Relaxed surfaces of Be2SnGeP4 (I-4)

Miller indices refer to the conventional cell with roughly a = 5.3 Å, c = 10.7 Å. A slab's termination, or an adsorbate's site, needn't be the most stable one. Unless it was free, the lattice is the bulk crystal's, which may come from another functional.

A (323) slab (16 Be, 8 Ge, 32 P and 8 Sn atoms), relaxed in r2SCAN with the first 24 atoms held:
64
Lattice="9.9286 0 0 -4.2952 11.0918 0 0 0 24.8057" pbc="T T F"
Be 0.695 6.624 10.535
P -2.365 9.921 10.726
Be -2.855 7.805 10.875
Ge 3.524 8.986 11.214
P 8.54 0.126 11.26
P 5.122 1.407 11.321
P 1.461 2.305 11.551
Sn -0.026 10.167 11.554
Be 0.72 0.256 11.894
P 7.589 3.553 12.084
Be 7.099 1.437 12.233
Ge 3.55 2.618 12.573
P 4.27 4.851 12.618
P 0.852 6.131 12.68
Sn 0 3.799 12.912
P 7.12 7.029 12.909
Be 6.379 4.98 13.252
P 3.32 8.277 13.442
Be 2.829 6.161 13.591
Ge -0.72 7.342 13.931
P 0.001 9.575 13.976
P -3.417 10.855 14.038
P 7.145 0.662 14.267
Sn 5.659 8.523 14.27
P -1.013 9.591 6.929
Ge 1.937 6.265 7.19
P 5.495 10.404 7.407
Be 0.95 10.018 7.497
Sn -0.598 7.249 7.631
P 5.961 0.77 7.998
P 2.318 8.519 8.076
Be 4.491 8.829 8.337
P -0.704 3.124 8.515
Ge -2.375 10.679 8.493
P 5.674 4.045 8.735
Sn 8.315 0.821 8.756
P 2.697 1.784 8.855
Be 4.837 2.045 9.217
Be 1.226 3.188 9.374
P 1.834 5.252 9.369
Ge 7.726 4.261 9.822
P -1.451 6.524 9.885
P 5.093 7.752 10.036
Sn 4.202 5.404 10.152
P 1.522 8.561 10.176
Be 2.138 9.703 14.626
P 3.411 1.907 14.823
Be -1.505 10.936 14.973
Ge 9.272 0.903 15.324
P 0.004 3.193 15.398
P 6.484 4.423 15.389
Be 2.1 3.432 15.524
P 2.942 5.365 15.681
Sn 5.754 2.03 15.917
Be -1.436 4.69 15.876
P -0.86 6.739 16.217
Sn 1.612 7.231 16.589
P 5.603 7.679 16.681
Be -2.322 8.215 16.848
P 2.251 9.531 16.883
P -2.28 10.31 16.893
Ge 5.004 5.415 16.976
Be 4.341 9.302 17.108
P 5.618 10.997 17.359

A (123) slab (12 Be, 6 Ge, 24 P and 6 Sn atoms), relaxed in r2SCAN with the first 18 atoms held:
48
Lattice="6.5109 0 0 -2.1573 11.6537 0 0 0 25.6971" pbc="T T F"
P 0.097 1.68 10.672
Sn 0.039 9.65 11.082
P 3.379 0.186 11.24
Ge 3.294 7.842 11.575
P 4.224 9.968 11.924
Be 0.039 6.034 12.068
P 1.123 7.88 12.464
Be 3.294 4.226 12.561
P 4.451 6.102 12.643
Sn 0.039 2.418 13.054
P 1.222 4.607 13.211
Ge 3.294 0.61 13.546
P 4.224 2.736 13.895
Be 4.392 10.456 14.039
P 1.123 0.648 14.435
Be 1.137 8.648 14.532
P 2.294 10.524 14.615
Sn 4.392 6.84 15.025
Sn 4.219 1.179 7.256
Ge -1.304 10.685 7.366
P -0.02 2.614 7.45
P 1.512 1.185 8.225
P 3.083 10.838 8.5
Sn 2.202 5.092 8.603
P -0.029 8.988 8.638
Be 2.089 9.012 8.582
Be -1.114 7.206 9.086
P 3.286 7.38 9.274
Ge 5.553 3.448 9.598
P -0.002 5.558 9.904
Be 2.248 1.702 10.222
P 3.321 3.545 10.395
Be 3.283 11.469 10.602
P -0.927 9.022 15.171
Ge 1.233 4.96 15.514
P 2.071 7.119 15.858
Be 4.393 3.217 16.1
P 5.553 5.043 16.38
Be 1.197 1.405 16.54
P 2.335 3.245 16.55
P 5.615 1.642 16.734
Sn 2.145 11.205 17.106
Ge -1.054 9.498 17.506
Be -0.491 6.426 17.826
Be 1.928 8.017 17.784
P -0.161 11.61 17.938
P 3.325 9.469 18.448
P 0.107 7.992 18.876

A (102) slab (24 Be, 12 Ge, 48 P and 12 Sn atoms), relaxed in r2SCAN with the first 44 atoms held:
96
Lattice="10.6005 0 0 0 15.0251 0 0 0 25.5487" pbc="T T F"
Ge 0 0.017 10.716
Ge 5.3 0.017 10.716
P 3.775 1.8 10.733
P 9.076 1.8 10.733
Sn 0 3.773 10.716
Sn 5.3 3.773 10.716
Be 0 7.529 10.716
Be 5.3 7.529 10.716
Be 0 11.286 10.716
Be 5.3 11.286 10.716
P 4.054 13.062 10.896
P 9.354 13.062 10.896
P 1.525 0.042 12.499
P 6.825 0.042 12.499
P 1.246 11.474 12.491
P 6.546 11.474 12.491
Be 2.65 1.903 12.594
Be 7.95 1.903 12.594
Ge 2.65 5.66 12.594
Ge 7.95 5.66 12.594
P 1.125 7.443 12.611
P 6.426 7.443 12.611
Sn 2.65 9.416 12.594
Sn 7.95 9.416 12.594
Be 2.65 13.172 12.594
Be 7.95 13.172 12.594
P 1.404 3.68 12.774
P 6.704 3.68 12.774
P 3.896 2.092 14.369
P 9.196 2.092 14.369
P 4.175 5.685 14.377
P 9.475 5.685 14.377
Sn 0 0.034 14.472
Sn 5.3 0.034 14.472
Be 0 3.79 14.472
Be 5.3 3.79 14.472
Be 0 7.546 14.472
Be 5.3 7.546 14.472
Ge 0 11.303 14.472
Ge 5.3 11.303 14.472
P 3.775 13.086 14.489
P 9.076 13.086 14.489
P 4.054 9.323 14.652
P 9.354 9.323 14.652
P 1.095 1.993 7.431
Sn 3.005 13.036 8.511
P 6.38 0.207 8.633
P 1.202 0.188 8.669
P 1.566 3.708 8.749
P 6.729 3.775 8.69
P 6.362 11.067 8.691
P 1.14 7.416 8.77
P 6.48 7.378 8.799
P 1.157 11.204 8.806
Be 2.495 1.837 9.135
Be 2.372 5.772 9.135
Be 7.568 1.927 9.227
Sn 7.59 13.135 9.171
Be 7.59 5.618 9.254
Ge 7.611 9.216 9.28
Ge 2.257 9.297 9.262
P 3.882 5.837 10.61
P 9.205 5.861 10.611
P 4.174 9.4 10.586
P 9.491 9.418 10.597
P 1.364 7.73 16.185
P 6.498 3.69 16.299
P 1.27 3.818 16.333
P 6.457 7.741 16.29
Be 7.883 9.409 16.344
P 6.8 11.311 16.303
P 1.526 11.353 16.272
Ge 2.655 1.935 16.41
Ge 8.009 1.883 16.398
Sn 7.937 5.754 16.395
Be 2.646 9.483 16.353
Be 2.702 13.2 16.422
Be 7.967 13.172 16.424
P 1.414 14.969 16.529
Sn 2.961 5.773 16.614
P 6.697 14.952 16.564
Be 5.212 3.044 17.72
Be 4.945 0.039 17.832
Be 10.287 0.096 17.802
Be 10.351 3.84 17.771
Ge 10.331 7.605 17.751
Sn 4.859 11.281 17.924
Sn 10.238 11.431 17.896
P 9.396 1.994 18.194
Ge 5.009 7.254 18.189
P 3.616 9.209 18.323
P 3.827 1.81 18.406
P 8.983 9.321 18.365
P 3.755 13.385 18.36
P 9.055 13.465 18.358
P 9.396 5.647 18.464

A (111) slab (12 Be, 6 Ge, 24 P and 6 Sn atoms), relaxed in r2SCAN with the first 19 atoms held:
48
Lattice="7.4957 0 0 -3.7478 11.2885 0 0 0 24.5427" pbc="T T F"
Be 1.874 1.889 10.332
Ge 5.622 1.889 10.332
P 1.677 8.765 10.675
P -1.677 8.708 10.836
Be 0 10.044 11.216
Sn 3.748 10.044 11.216
P 3.833 5.773 11.49
P -0.085 5.642 11.862
Be -1.874 6.911 12.1
Ge 1.874 6.911 12.1
P 1.677 2.499 12.443
P 5.819 2.442 12.604
Be 0 3.778 12.984
Sn 3.748 3.778 12.984
P 0.085 10.795 13.258
P 3.662 10.664 13.63
Ge 1.874 0.645 13.867
Be 5.622 0.645 13.867
P -2.071 7.521 14.211
P 2.154 9.801 7.104
P -2.068 9.883 7.13
P 0.083 6.944 7.855
Sn 0.111 10.744 7.924
Be 3.735 10.808 8.024
Be 1.835 8.108 8.534
P 3.645 6.878 8.601
Ge -1.835 8.04 8.551
P 5.476 3.627 8.828
Be 3.839 4.906 9.349
P 2.107 3.724 9.366
Sn -0.011 4.994 9.376
P 0.093 0.772 9.728
P 3.665 0.637 10.102
P 2.116 7.485 14.363
Sn 0.008 8.784 14.768
Be 3.778 8.826 14.825
P 0.086 4.45 15.135
Be 1.906 5.548 15.201
P 3.716 4.409 15.479
Ge -1.804 5.703 15.61
P 5.63 1.338 16.009
P 2.023 1.239 16.12
Be 3.807 2.338 16.074
Be -1.826 10.534 16.856
Ge 1.958 10.511 16.857
P 3.87 9.34 17.002
Sn 0.096 2.688 17.081
P -0.019 9.357 17.208

A (113) slab (16 Be, 8 Ge, 32 P and 8 Sn atoms), relaxed in r2SCAN with the first 24 atoms held:
64
Lattice="7.4957 0 0 3.7478 15.4855 0 0 0 24.3651" pbc="T T F"
P 3.833 9.779 10.365
P 7.41 9.493 10.636
Sn 3.748 7.322 10.782
Be 7.496 7.322 10.782
P 9.172 12.813 11.006
P 5.819 12.689 11.123
Be 5.622 10.513 11.427
Ge 9.37 10.513 11.427
P 7.581 0.675 11.653
P 3.662 0.389 11.924
Sn 3.748 13.704 12.071
Be 7.496 13.704 12.071
P 5.425 3.71 12.294
P 2.071 3.586 12.412
Be 1.874 1.41 12.715
Ge 5.622 1.41 12.715
P 7.581 7.058 12.942
P 3.662 6.771 13.213
Be 3.748 4.601 13.359
Sn 7.496 4.601 13.359
P 5.425 10.092 13.583
P 9.567 9.968 13.7
Ge 5.622 7.792 14.004
Be 9.37 7.792 14.004
P 9.483 8.678 6.865
P 5.639 8.787 6.852
Be 3.769 9.647 7.299
P 7.563 12.241 7.652
Ge 4.778 6.989 7.839
Be 2.455 7.02 7.937
Sn 7.614 9.784 8.072
P 5.406 15.174 8.296
P 3.691 11.357 8.577
Be 9.319 12.813 8.812
Ge 5.656 12.88 8.818
P 9.62 14.959 8.838
P 3.828 3.213 8.946
Be 7.552 0.674 9.333
Sn 3.723 0.697 9.358
P 7.385 2.831 9.53
P 5.824 6.241 9.822
P 1.669 6.277 9.757
Ge 1.913 3.898 10.081
Be 5.568 3.974 10.108
P 7.529 13.424 14.285
P 3.683 13.134 14.547
Be 3.826 10.949 14.682
Sn 7.471 10.951 14.729
Be 9.408 14.293 14.83
P 1.822 0.986 14.892
P 5.742 0.924 14.999
Be 7.531 1.958 15.433
Ge 5.6 14.221 15.396
P 3.671 4.265 15.516
P 7.433 4.059 15.84
Be 5.544 5.02 16.047
P 9.073 7.423 16.166
P 5.693 7.14 16.283
Sn 3.744 1.842 16.428
Be 7.284 8.423 16.715
Sn 3.68 8.575 16.74
Ge 1.892 5.071 16.957
P 4.603 10.812 16.969
P 6.792 10.435 17.119

A (213) slab (12 Be, 6 Ge, 24 P and 6 Sn atoms), relaxed in r2SCAN with the first 19 atoms held:
48
Lattice="6.5109 0 0 2.1573 11.6537 0 0 0 25.8759" pbc="T T F"
P 6.452 10.275 10.813
Ge 7.609 8.234 10.851
P 1.014 0.197 11.082
Be 4.354 10.042 11.344
P 4.522 2.157 11.443
Be 5.452 0.196 11.837
P 1.112 4.23 12.037
Sn 2.196 2.004 12.33
Ge 5.452 3.812 12.822
P 4.295 5.853 12.785
P 7.524 7.429 13.054
Be 2.196 5.62 13.315
P 4.522 9.389 13.414
Be 5.452 7.428 13.808
P 7.623 11.462 14.008
Sn 2.196 9.236 14.301
P 2.138 1.431 14.756
Ge 5.452 11.044 14.793
P 5.367 3.007 15.025
P 5.016 9.136 6.917
P 8.541 11.096 7.41
P 2.781 1.36 7.884
Be 5.861 7.73 8.025
Be 3.282 9.474 8.089
Sn 6.212 10.86 8.304
Be 3.819 2.918 8.753
Ge 0.725 0.971 8.91
P 2.748 4.661 8.945
P 5.78 2.844 9.478
P 6.519 6.54 9.544
Be 7.333 4.521 9.918
P 3.219 8.613 10.067
Sn 4.09 6.261 10.287
Be 6.512 1.191 15.283
P 2.369 4.986 15.45
Be 3.327 3.032 15.724
P 5.4 7.013 15.972
Sn 6.511 4.801 16.321
P 2.17 8.619 16.77
Be 6.56 8.561 16.793
P 5.452 10.347 17.02
Ge 3.329 6.503 17.082
Be 3.355 10.333 17.254
P 0.159 0.509 17.397
P 3.701 2.622 17.853
Ge 0.924 2.546 18.232
P 5.393 3.807 18.574
Sn 4.454 0.266 18.775

A (211) slab (10 Be, 5 Ge, 20 P and 5 Sn atoms), relaxed in r2SCAN with the first 16 atoms held:
40
Lattice="6.5109 0 0 0.0389 9.9285 0 0 0 25.5656" pbc="T T F"
Be 5.452 4.968 10.611
P 3.379 5.717 10.703
Be 4.354 1.423 11.189
P 2.255 1.922 11.484
Ge 3.294 7.806 11.767
Sn 2.196 4.261 12.346
P 1.123 8.536 12.278
P 6.381 5.123 12.605
Be 1.098 0.716 12.924
P 5.536 1.464 13.017
Be 0.039 7.099 13.503
P 4.451 7.598 13.798
Ge 5.452 3.554 14.081
P 3.281 4.283 14.591
Sn 4.354 0.008 14.66
P 2.028 0.87 14.919
Ge 4.934 6.242 7.2
P 1.856 3.316 7.664
Sn 4.321 3.642 7.828
P 1.152 9.862 8.279
Be 1.57 5.249 8.356
P 3.059 6.646 8.619
Be 2.859 8.808 8.898
P 6.346 6.069 9.099
Ge 1.113 1.991 9.418
P 5.438 2.799 9.93
Sn 0.06 8.409 9.978
P 4.27 9.366 10.344
Be 3.338 6.377 15.3
P 1.284 7.168 15.423
Be 2.191 2.762 15.905
P 0.047 3.408 16.16
Ge 1.305 9.31 16.47
Sn 6.14 5.844 16.73
P 5.595 0.011 16.888
Be 5.154 2.058 17.12
P 3.958 6.543 17.453
Be 4.177 8.638 17.642
P 3.172 2.137 17.733
P 2.607 0.041 18.258

A (111) slab (12 Be, 6 Ge, 24 P and 6 Sn atoms), relaxed in r2SCAN with the first 19 atoms held:
48
Lattice="7.4957 0 0 -3.7478 11.2885 0 0 0 24.6115" pbc="T T F"
Be 0 6.266 10.401
Sn 3.748 6.266 10.401
P 3.833 1.995 10.675
P -0.085 1.864 11.047
Ge 1.874 3.133 11.285
Be 5.622 3.133 11.285
P -2.071 10.009 11.628
P 2.071 9.953 11.789
Be 0 0 12.169
Sn 3.748 0 12.169
P 0.085 7.017 12.443
P 3.662 6.886 12.815
Ge -1.874 8.155 13.052
Be 1.874 8.155 13.052
P 5.425 3.743 13.395
P 2.071 3.686 13.557
Sn 0 5.022 13.936
Be 3.748 5.022 13.936
P 0.085 0.751 14.211
P 0.061 3.199 7.082
P 3.659 3.063 7.268
Ge 5.586 3.876 8.045
P 1.652 11.152 8.011
Be 1.856 3.908 8.081
Sn -0.051 1.148 8.563
Be 3.823 1.251 8.561
P -1.623 11.267 8.645
P 3.8 8.217 8.846
P -0.104 8.149 9.444
Be -1.908 9.337 9.484
Ge 1.871 9.366 9.484
P 1.672 4.992 9.904
P 5.818 4.939 10.076
P 3.632 0.644 14.597
Be 1.832 1.921 14.849
Ge 5.636 1.872 14.787
P 1.821 8.848 15.168
P -1.774 8.817 15.304
Be 0.03 9.916 15.251
P 3.761 5.878 16.042
Be -1.844 6.856 16.103
Sn 3.746 10.312 16.146
P -0.079 5.708 16.386
Ge 1.819 7.081 16.676
Be -0.004 3.648 16.924
Sn 3.638 3.583 16.948
P 1.602 2.314 17.054
P 5.79 2.369 17.061

A (312) slab (14 Be, 7 Ge, 28 P and 7 Sn atoms), relaxed in r2SCAN with the first 22 atoms held:
56
Lattice="6.5109 0 0 -2.1185 14.3687 0 0 0 25.4487" pbc="T T F"
P 5.438 2.275 10.564
Be 4.354 0.659 11.542
Be 5.452 4.252 11.542
Sn 0.039 7.844 11.542
Ge 1.137 11.436 11.542
P 3.379 4.976 11.754
P 2.255 1.104 11.914
P 4.224 8.652 11.936
P -1.034 12.074 12.163
Sn 2.196 3.274 13.141
Ge 3.294 6.866 13.141
Be 4.392 10.458 13.141
Be -1.02 14.051 13.141
P 5.536 0.406 13.352
P -0.129 4.083 13.535
P 2.294 10.903 13.512
P 1.123 7.504 13.761
Ge 5.452 2.297 14.739
Be 0.039 5.889 14.739
Be 1.137 9.481 14.739
Sn 2.235 13.073 14.739
P -0.936 10.205 14.951
P 0.201 7.135 7.005
Be -0.526 8.998 7.476
Ge 5.247 6.162 8.432
P -1.034 14.124 8.424
P 0.281 10.597 8.526
P 1.924 3.401 8.597
Sn 4.387 3.486 8.598
P 4.548 10.191 8.588
P 3.07 6.89 8.902
Be 0.571 12.85 8.862
Ge 1.157 1.626 9.908
Be 2.135 5.215 9.889
Be 3.446 8.759 9.9
Sn 4.381 12.408 9.875
P 1.364 9.601 10.178
P 2.046 13.198 10.323
P 0.06 5.655 10.352
P -0.092 13.949 15.003
P 4.445 6.412 15.124
P 3.255 2.901 15.432
Be 3.08 4.988 15.993
Ge -0.86 12.166 16.249
Be 2.115 1.23 16.394
Sn 4.609 8.506 16.623
P 1.156 5.69 16.659
P 2.077 9.274 16.747
P 0.014 1.862 16.779
P 3.501 12.694 16.916
Be 5.196 0.312 17.463
Be 2.073 11.25 17.468
Sn 5.779 4.247 17.554
P 3.168 0.221 17.999
Ge 0.701 7.718 18.008
P 0.486 12.483 18.151

A (114) slab (10 Be, 5 Ge, 20 P and 5 Sn atoms), relaxed in r2SCAN with the first 16 atoms held:
40
Lattice="7.4957 0 0 3.7478 9.1941 0 0 0 24.2999" pbc="T T F"
P 3.833 8.657 10.421
Sn 3.748 6.166 10.49
Be 7.496 6.166 10.49
P 7.41 8.336 10.649
P 5.425 2.377 11.481
Be 1.874 0.041 11.575
Ge 5.622 0.041 11.575
P 2.071 2.238 11.579
P 7.581 5.602 12.591
Be 3.748 3.111 12.66
Sn 7.496 3.111 12.66
P 3.662 5.28 12.819
Ge 5.622 6.18 13.745
Be 9.37 6.18 13.745
P 9.567 8.377 13.75
P 5.425 8.516 13.651
P 5.674 8.182 6.823
P 9.519 8.082 6.867
Be 3.817 8.984 7.388
Ge 4.803 6.26 7.542
Be 9.958 6.259 7.656
P 3.84 2.373 8.06
Sn 7.636 9.046 8.176
P 7.437 1.321 8.864
Ge 1.943 2.759 9.334
P 9.15 5.218 9.32
Be 5.496 2.87 9.401
P 5.836 5.195 9.394
Be 0.073 0.055 14.843
P 3.675 2.561 14.796
Sn 3.718 0.057 14.88
P 7.442 2.236 15.027
Be 5.581 3.164 15.416
P 9.081 5.515 15.839
P 5.697 5.235 15.917
Ge 1.837 3.076 16.361
Be 7.297 6.447 16.508
Sn 3.684 6.596 16.569
P 4.615 8.773 17.108
P 6.804 8.386 17.183

A (116) slab (28 Be, 14 Ge, 56 P and 14 Sn atoms), relaxed in r2SCAN with the first 46 atoms held:
112
Lattice="12.4404 0 0 0 14.9914 0 0 0 25.5077" pbc="T T F"
Sn 2.279 0 11.417
Be 8.499 1.874 11.417
Be 2.279 3.748 11.417
Ge 8.499 5.622 11.417
Sn 2.279 7.496 11.417
Be 8.499 9.37 11.417
Be 2.279 11.244 11.417
Ge 8.499 13.117 11.417
P 10.816 5.819 11.731
P 10.816 13.315 11.731
P 10.661 1.677 11.804
P 4.744 7.41 11.783
P 10.661 9.172 11.804
P 4.744 14.906 11.783
P 4.387 3.833 11.952
P 4.387 11.329 11.952
Be 11.332 0 13.021
Ge 5.111 1.874 13.021
Sn 11.332 3.748 13.021
Be 5.111 5.622 13.021
Be 11.332 7.496 13.021
Ge 5.111 9.37 13.021
Sn 11.332 11.244 13.021
Be 5.111 13.117 13.021
P 7.428 2.071 13.335
P 7.428 9.567 13.335
P 1.356 3.662 13.387
P 7.274 5.425 13.408
P 1.356 11.158 13.387
P 7.274 12.92 13.408
P 1 0.085 13.556
P 1 7.581 13.556
Sn 7.944 0 14.625
Be 1.724 1.874 14.625
Be 7.944 3.748 14.625
Ge 1.724 5.622 14.625
Sn 7.944 7.496 14.625
Be 1.724 9.37 14.625
Be 7.944 11.244 14.625
Ge 1.724 13.117 14.625
P 4.041 5.819 14.939
P 4.041 13.315 14.939
P 3.887 1.677 15.012
P 10.409 7.41 14.991
P 3.887 9.172 15.012
P 10.409 14.906 14.991
P 1.395 0.073 7.417
Sn 9.474 14.095 8.226
P 4.993 13.311 8.35
P 4.877 1.571 8.402
P 5.2 5.765 8.438
Sn 9.367 6.647 8.436
P 11.666 7.495 8.422
P 5.1 9.122 8.363
Be 2.782 1.415 8.541
P 11.406 3.829 8.465
P 11.421 11.328 8.451
Ge 2.755 13.581 8.512
Ge 3.093 6.468 8.642
Be 3.112 8.792 8.734
P 11.937 14.966 8.655
Be 9.422 4.118 8.759
Be 9.464 11.395 8.835
Sn 5.425 11.178 9.643
Be 5.599 0.023 9.704
Sn 5.465 3.613 9.661
Be 11.891 5.622 9.72
Be 5.671 7.527 9.739
Ge 11.819 9.4 9.737
Ge 11.88 2.036 9.815
Be 11.888 13.042 9.824
P 1.717 9.58 10.138
P 7.911 0.054 10.183
P 1.726 2.121 10.211
P 8.009 3.629 10.213
P 1.621 5.416 10.157
P 7.964 11.165 10.217
P 7.833 7.588 10.273
P 1.533 12.867 10.309
P 10.051 11.317 15.234
P 10.067 3.845 15.267
Be 10.694 13.192 16.229
Be 4.404 14.909 16.237
Ge 10.718 1.817 16.305
Be 10.796 5.706 16.29
Be 4.394 7.471 16.26
Ge 10.763 9.301 16.305
Sn 4.465 11.256 16.328
Sn 4.178 3.779 16.472
P 0.67 2.063 16.612
P 0.69 9.564 16.622
P 0.382 12.986 16.594
P 6.841 3.68 16.712
P 0.577 5.529 16.7
P 7.018 11.161 16.69
P 6.494 0.103 16.772
P 6.491 7.617 16.76
Be 1.679 3.808 17.179
Be 7.643 1.774 17.423
Ge 7.661 5.751 17.402
Be 7.698 9.225 17.44
Be 1.431 11.392 17.431
Ge 7.709 13.257 17.429
Sn 1.578 14.944 17.534
Sn 1.806 7.562 17.661
P 9.528 1.178 18.234
P 9.687 6.399 18.153
P 9.569 8.632 18.243
P 9.707 13.936 18.168
P 4.004 7.605 18.445
P 3.244 11.901 18.439
P 3.651 14.09 18.42

A (100) slab with S added as an adsorbate (6 Be, 3 Ge, 12 P, 1 S and 3 Sn atoms), relaxed in r2SCAN with the first 14 atoms held:
25
Lattice="5.2968 0 0 0 10.6442 0 0 0 22.0667" pbc="T T F"
P 3.502 0.7 6.198
P 1.965 9.898 6.362
Sn 4.988 5.735 6.735
Ge 2.89 7.872 7.224
Be 5.291 10.604 7.187
Be 2.858 2.343 7.431
P 1.166 1.487 8.317
P 3.807 4.036 8.388
P 4.314 9.187 8.518
P 1.333 6.652 8.552
Ge 0 2.876 9.783
Be 2.648 5.299 9.783
Be 0 7.852 9.783
Sn 2.648 10.629 9.783
P 3.927 6.618 10.949
P 1.464 4.062 11.125
P 4.134 1.511 11.234
P 1.01 9.223 11.167
Be 2.451 2.417 12.057
Ge 2.187 7.528 12.241
Be 5.23 0.037 12.448
Sn 0.175 5.612 12.814
P 1.719 0.916 13.361
P 3.358 10.305 13.616
S 2.85 8.447 14.293

A (100) slab with S added as an adsorbate (6 Be, 3 Ge, 12 P, 1 S and 3 Sn atoms), relaxed in r2SCAN with the first 14 atoms held:
25
Lattice="5.2968 0 0 0 10.6442 0 0 0 22.0667" pbc="T T F"
P 3.502 0.7 6.198
P 1.965 9.898 6.362
Sn 4.988 5.735 6.735
Ge 2.89 7.872 7.224
Be 5.291 10.604 7.187
Be 2.858 2.343 7.431
P 1.166 1.487 8.317
P 3.807 4.036 8.388
P 4.314 9.187 8.518
P 1.333 6.652 8.552
Ge 0 2.876 9.783
Be 2.648 5.299 9.783
Be 0 7.852 9.783
Sn 2.648 10.629 9.783
P 3.982 6.622 10.98
P 1.483 4.087 11.135
P 1.009 9.165 11.06
P 4.117 1.467 11.28
Be 2.591 2.606 12.222
Ge 2.418 7.787 12.306
Be 5.275 10.539 12.371
Sn 0.316 5.733 12.835
P 3.433 9.639 13.411
P 1.802 0.313 13.529
S 2.265 2.188 14.194

A (100) slab with S added as an adsorbate (6 Be, 3 Ge, 12 P, 1 S and 3 Sn atoms), relaxed in r2SCAN with the first 14 atoms held:
25
Lattice="5.2968 0 0 0 10.6442 0 0 0 22.0667" pbc="T T F"
P 3.502 0.7 6.198
P 1.965 9.898 6.362
Sn 4.988 5.735 6.735
Ge 2.89 7.872 7.224
Be 5.291 10.604 7.187
Be 2.858 2.343 7.431
P 1.166 1.487 8.317
P 3.807 4.036 8.388
P 4.314 9.187 8.518
P 1.333 6.652 8.552
Ge 0 2.876 9.783
Be 2.648 5.299 9.783
Be 0 7.852 9.783
Sn 2.648 10.629 9.783
P 3.898 6.674 10.978
P 0.985 9.194 11.072
P 4.152 1.496 11.244
P 1.484 4.026 11.159
Be 2.509 2.417 12.15
Ge 2.516 8.012 12.341
Be 0.044 0.001 12.398
Sn 5.109 5.232 12.791
P 1.865 0.748 13.331
P 3.44 9.986 13.333
S 1.428 6.837 13.869

A (100) slab (6 Be, 3 Ge, 12 P and 3 Sn atoms), relaxed in r2SCAN with the first 14 atoms held:
24
Lattice="5.2968 0 0 0 10.6442 0 0 0 22.0667" pbc="T T F"
P 3.502 0.7 6.198
P 1.965 9.898 6.362
Sn 4.988 5.735 6.735
Ge 2.89 7.872 7.224
Be 5.291 10.604 7.187
Be 2.858 2.343 7.431
P 1.166 1.487 8.317
P 3.807 4.036 8.388
P 4.314 9.187 8.518
P 1.333 6.652 8.552
Ge 0 2.876 9.783
Be 2.648 5.299 9.783
Be 0 7.852 9.783
Sn 2.648 10.629 9.783
P 3.961 6.658 11.013
P 0.983 9.183 11.044
P 4.129 1.491 11.247
P 1.487 4.044 11.179
Be 2.438 2.353 12.13
Ge 2.382 7.845 12.347
Be 5.277 10.594 12.37
Sn 0.29 5.726 12.844
P 3.309 9.886 13.204
P 1.78 0.697 13.348

A (100) slab (6 Be, 3 Ge, 12 P and 3 Sn atoms), relaxed in HSE06+D4 with the first 14 atoms held:
24
Lattice="5.2968 0 0 0 10.6442 0 0 0 22.0667" pbc="T T F"
P 3.502 0.7 6.198
P 1.965 9.898 6.362
Sn 4.988 5.735 6.735
Ge 2.89 7.872 7.224
Be 5.291 10.604 7.187
Be 2.858 2.343 7.431
P 1.166 1.487 8.317
P 3.807 4.036 8.388
P 4.314 9.187 8.518
P 1.333 6.652 8.552
Ge 0 2.876 9.783
Be 2.648 5.299 9.783
Be 0 7.852 9.783
Sn 2.648 10.629 9.783
P 3.961 6.654 10.97
P 0.983 9.195 11.027
P 4.133 1.484 11.225
P 1.483 4.035 11.153
Be 2.443 2.344 12.094
Ge 2.43 7.892 12.318
Be 0.03 10.618 12.341
Sn 0.166 5.609 12.812
P 3.344 9.931 13.085
P 1.81 0.712 13.321

A (100) slab with S added as an adsorbate (6 Be, 3 Ge, 12 P, 1 S and 3 Sn atoms), relaxed in HSE06+D4 with the first 14 atoms held:
25
Lattice="5.2968 0 0 0 10.6442 0 0 0 22.0667" pbc="T T F"
P 3.502 0.7 6.198
P 1.965 9.898 6.362
Sn 4.988 5.735 6.735
Ge 2.89 7.872 7.224
Be 5.291 10.604 7.187
Be 2.858 2.343 7.431
P 1.166 1.487 8.317
P 3.807 4.036 8.388
P 4.314 9.187 8.518
P 1.333 6.652 8.552
Ge 0 2.876 9.783
Be 2.648 5.299 9.783
Be 0 7.852 9.783
Sn 2.648 10.629 9.783
P 3.935 6.617 10.912
P 1.464 4.065 11.109
P 1.01 9.224 11.124
P 4.141 1.497 11.213
Be 2.459 2.412 12.009
Ge 2.168 7.504 12.168
Be 5.229 0.02 12.397
Sn 0.144 5.602 12.795
P 1.726 0.883 13.276
P 3.34 10.259 13.501
S 2.839 8.432 14.224
